Relaxed structures: Fr2TaSCl5

One point defect at a time was put into Fr2TaSCl5: Cl vacancy (site 2 of 2); Fr vacancy; Cl interstitial. The perfect cell has 36 atoms. Its lattice was held, and the atoms relaxed.

Fr2TaSCl5 (I4mm), relaxed in r2SCAN (VASP):
{"group": "I4mm", "cell": {"a": 7.372, "c": 10.868}, "sites": [["Cl", "2a", 0, 0, 0.5316], ["Cl", "8c", 0.2298, 0.2298, 0.748], ["Fr", "4b", 0, 0.5, 0.001], ["S", "2a", 0, 0, 0.9738], ["Ta", "2a", 0, 0, 0.7709]]}

Fr2TaSCl5 (I4mm), relaxed in PBEsol (VASP):
{"group": "I4mm", "cell": {"a": 7.245, "c": 10.742}, "sites": [["Cl", "2a", 0, 0, 0.5313], ["Cl", "8c", 0.2325, 0.2325, 0.7477], ["Fr", "4b", 0, 0.5, 0.0007], ["S", "2a", 0, 0, 0.9765], ["Ta", "2a", 0, 0, 0.7706]]}

A neutral Fr vacancy in Fr2TaSCl5 (I4mm), 36-atom cell, spin-polarized, relaxed in r2SCAN (VASP):
{"group": "Fmm2", "cell": {"a": 14.744, "b": 14.744, "c": 21.736}, "sites": [["Cl", "8c", 0, 0.2492, 0.4847], ["Cl", "8d", 0.2437, 0, 0.2327], ["Cl", "16e", 0.1139, 0.1345, 0.376], ["Cl", "16e", 0.1151, 0.1365, 0.8761], ["Cl", "16e", 0.133, 0.115, 0.1242], ["Cl", "16e", 0.1373, 0.1149, 0.6262], ["Fr", "4a", 0, 0, 0.2488], ["Fr", "4a", 0, 0, 0.5016], ["Fr", "4a", 0, 0, 0.998], ["Fr", "8b", 0.25, 0.25, 0.0001], ["Fr", "8b", 0.25, 0.25, 0.249], ["S", "8c", 0, 0.2494, 0.2634], ["S", "8d", 0.2492, 0, 0.0133], ["Ta", "8c", 0, 0.2484, 0.8661], ["Ta", "8d", 0.25, 0, 0.6164]]}

A neutral Fr vacancy in Fr2TaSCl5 (I4mm), 36-atom cell, spin-polarized, relaxed in PBEsol (VASP):
{"group": "Fmm2", "cell": {"a": 14.49, "b": 14.49, "c": 21.484}, "sites": [["Cl", "8c", 0, 0.249, 0.485], ["Cl", "8d", 0.244, 0, 0.233], ["Cl", "16e", 0.1153, 0.133, 0.3765], ["Cl", "16e", 0.1167, 0.1355, 0.8764], ["Cl", "16e", 0.1318, 0.1162, 0.1243], ["Cl", "16e", 0.1358, 0.1164, 0.6259], ["Fr", "4a", 0, 0, 0.2493], ["Fr", "4a", 0, 0, 0.5013], ["Fr", "4a", 0, 0, 0.9981], ["Fr", "8b", 0.25, 0.25, 0.2494], ["Fr", "8b", 0.25, 0.25, 0.5], ["S", "8c", 0, 0.2483, 0.2621], ["S", "8d", 0.2488, 0, 0.012], ["Ta", "8c", 0, 0.2486, 0.8659], ["Ta", "8d", 0.2498, 0, 0.6167]]}

A neutral Cl interstitial in Fr2TaSCl5 (I4mm), 36-atom cell, spin-polarized, relaxed in r2SCAN (VASP):
{"group": "I4mm", "cell": {"a": 10.426, "c": 21.736}, "sites": [["Cl", "2a", 0, 0, 0.1178], ["Cl", "2a", 0, 0, 0.4911], ["Cl", "2a", 0, 0, 0.9724], ["Cl", "4b", 0, 0.5, 0.2347], ["Cl", "8d", 0, 0.23, 0.8683], ["Cl", "8d", 0, 0.2306, 0.3826], ["Cl", "8d", 0, 0.2702, 0.6263], ["Cl", "8d", 0, 0.2738, 0.1285], ["Fr", "8c", 0.246, 0.246, 0.9995], ["Fr", "8c", 0.2473, 0.2473, 0.2502], ["S", "2a", 0, 0, 0.2713], ["S", "2a", 0, 0, 0.7544], ["S", "4b", 0, 0.5, 0.0133], ["Ta", "2a", 0, 0, 0.3724], ["Ta", "2a", 0, 0, 0.8558], ["Ta", "4b", 0, 0.5, 0.1148]]}

A neutral Cl interstitial in Fr2TaSCl5 (I4mm), 36-atom cell, spin-polarized, relaxed in PBEsol (VASP):
{"group": "I4mm", "cell": {"a": 10.246, "c": 21.484}, "sites": [["Cl", "2a", 0, 0, 0.1167], ["Cl", "2a", 0, 0, 0.4917], ["Cl", "2a", 0, 0, 0.9722], ["Cl", "4b", 0, 0.5, 0.235], ["Cl", "8d", 0, 0.2328, 0.868], ["Cl", "8d", 0, 0.2332, 0.383], ["Cl", "8d", 0, 0.2677, 0.6265], ["Cl", "8d", 0, 0.2709, 0.1292], ["Fr", "8c", 0.2463, 0.2463, 0.9995], ["Fr", "8c", 0.2475, 0.2475, 0.2505], ["S", "2a", 0, 0, 0.2704], ["S", "2a", 0, 0, 0.7525], ["S", "4b", 0, 0.5, 0.0121], ["Ta", "2a", 0, 0, 0.373], ["Ta", "2a", 0, 0, 0.8554], ["Ta", "4b", 0, 0.5, 0.1151]]}
